Relaxed crystal structures

LaPtAuSn2 (P21/m), relaxed in r2SCAN:
{"group": "P2_1/m", "cell": {"a": 4.667, "b": 4.652, "c": 10.795, "beta": 90.69}, "sites": [["La", "2e", 0.2389, 0.25, 0.2479], ["Pt", "2e", 0.2509, 0.25, 0.6212], ["Au", "2e", 0.78, 0.25, 0.0006], ["Sn", "2e", 0.278, 0.25, 0.8626], ["Sn", "2e", 0.7482, 0.25, 0.5003]]}

LaRuPtSi2 (P4/nmm), relaxed in r2SCAN:
{"group": "P4/nmm", "origin": 2, "cell": {"a": 4.292, "c": 9.716}, "sites": [["La", "2c", 0.25, 0.25, 0.2483], ["Pt", "2c", 0.25, 0.25, 0.6231], ["Ru", "2a", 0.75, 0.25, 0], ["Si", "2c", 0.25, 0.25, 0.8873], ["Si", "2b", 0.75, 0.25, 0.5]]}

LaRuIrSi2 (I-4m2), relaxed in r2SCAN:
{"group": "I-4m2", "cell": {"a": 4.182, "c": 10.151}, "sites": [["La", "2a", 0, 0, 0], ["Ru", "2c", 0, 0.5, 0.25], ["Ir", "2d", 0, 0.5, 0.75], ["Si", "4e", 0, 0, 0.3648]]}

LaReIrSi2 (I-4m2), relaxed in r2SCAN:
{"group": "I-4m2", "cell": {"a": 4.251, "c": 10.034}, "sites": [["La", "2a", 0, 0, 0], ["Re", "2c", 0, 0.5, 0.25], ["Ir", "2d", 0, 0.5, 0.75], ["Si", "4e", 0, 0, 0.3633]]}

LaRuOsSi2 (I-4m2), relaxed in r2SCAN:
{"group": "I-4m2", "cell": {"a": 4.233, "c": 10.003}, "sites": [["La", "2a", 0, 0, 0], ["Ru", "2c", 0, 0.5, 0.25], ["Os", "2d", 0, 0.5, 0.75], ["Si", "4e", 0, 0, 0.3596]]}

LaRuOsSi2 (I-4m2), relaxed in PBEsol:
{"group": "I-4m2", "cell": {"a": 4.2, "c": 9.883}, "sites": [["La", "2a", 0, 0, 0], ["Ru", "2c", 0, 0.5, 0.25], ["Os", "2d", 0, 0.5, 0.75], ["Si", "4e", 0, 0, 0.3636]]}

LaRuIrSi2 (I-4m2), relaxed in PBEsol:
{"group": "I-4m2", "cell": {"a": 4.151, "c": 10.039}, "sites": [["La", "2a", 0, 0, 0], ["Ru", "2c", 0, 0.5, 0.25], ["Ir", "2d", 0, 0.5, 0.75], ["Si", "4e", 0, 0, 0.3678]]}

LaReOsSi2 (I-4m2), relaxed in r2SCAN:
{"group": "I-4m2", "cell": {"a": 4.246, "c": 10.093}, "sites": [["La", "2a", 0, 0, 0], ["Re", "2c", 0, 0.5, 0.25], ["Os", "2d", 0, 0.5, 0.75], ["Si", "4e", 0, 0, 0.3636]]}

LaOs2GeSi (I4mm), relaxed in r2SCAN:
{"group": "I4mm", "cell": {"a": 4.263, "c": 10.121}, "sites": [["La", "2a", 0, 0, 0], ["Os", "4b", 0, 0.5, 0.2535], ["Si", "2a", 0, 0, 0.358], ["Ge", "2a", 0, 0, 0.6305]]}

LaFeOsSi2 (I-4m2), relaxed in r2SCAN:
{"group": "I-4m2", "cell": {"a": 4.055, "c": 10.58}, "sites": [["La", "2a", 0, 0, 0], ["Fe", "2c", 0, 0.5, 0.25], ["Os", "2d", 0, 0.5, 0.75], ["Si", "4e", 0, 0, 0.3702]]}

LaFeOsSi2 (I-4m2), no spin, relaxed in r2SCAN:
{"group": "I-4m2", "cell": {"a": 4.138, "c": 10.048}, "sites": [["La", "2a", 0, 0, 0], ["Fe", "2c", 0, 0.5, 0.25], ["Os", "2d", 0, 0.5, 0.75], ["Si", "4e", 0, 0, 0.3585]]}

LaRuOsSi2 (Cmme), relaxed in r2SCAN:
{"group": "Cmme", "cell": {"a": 10.007, "b": 5.985, "c": 5.985}, "sites": [["La", "4g", 0, 0.25, 0.249], ["Ru", "4a", 0.25, 0, 0], ["Os", "4b", 0.25, 0, 0.5], ["Si", "8n", 0.3597, 0.25, 0.2494]]}

LaRuOsSi2 (P4/nmm), relaxed in r2SCAN:
{"group": "P4/nmm", "origin": 2, "cell": {"a": 4.26, "c": 9.741}, "sites": [["La", "2c", 0.25, 0.25, 0.2452], ["Os", "2c", 0.25, 0.25, 0.6265], ["Ru", "2a", 0.75, 0.25, 0], ["Si", "2c", 0.25, 0.25, 0.886], ["Si", "2b", 0.75, 0.25, 0.5]]}

LaRuIrSi2 (P4/nmm), relaxed in r2SCAN:
{"group": "P4/nmm", "origin": 2, "cell": {"a": 4.28, "c": 9.625}, "sites": [["La", "2c", 0.25, 0.25, 0.2454], ["Ir", "2c", 0.25, 0.25, 0.6235], ["Ru", "2a", 0.75, 0.25, 0], ["Si", "2c", 0.25, 0.25, 0.8838], ["Si", "2b", 0.75, 0.25, 0.5]]}
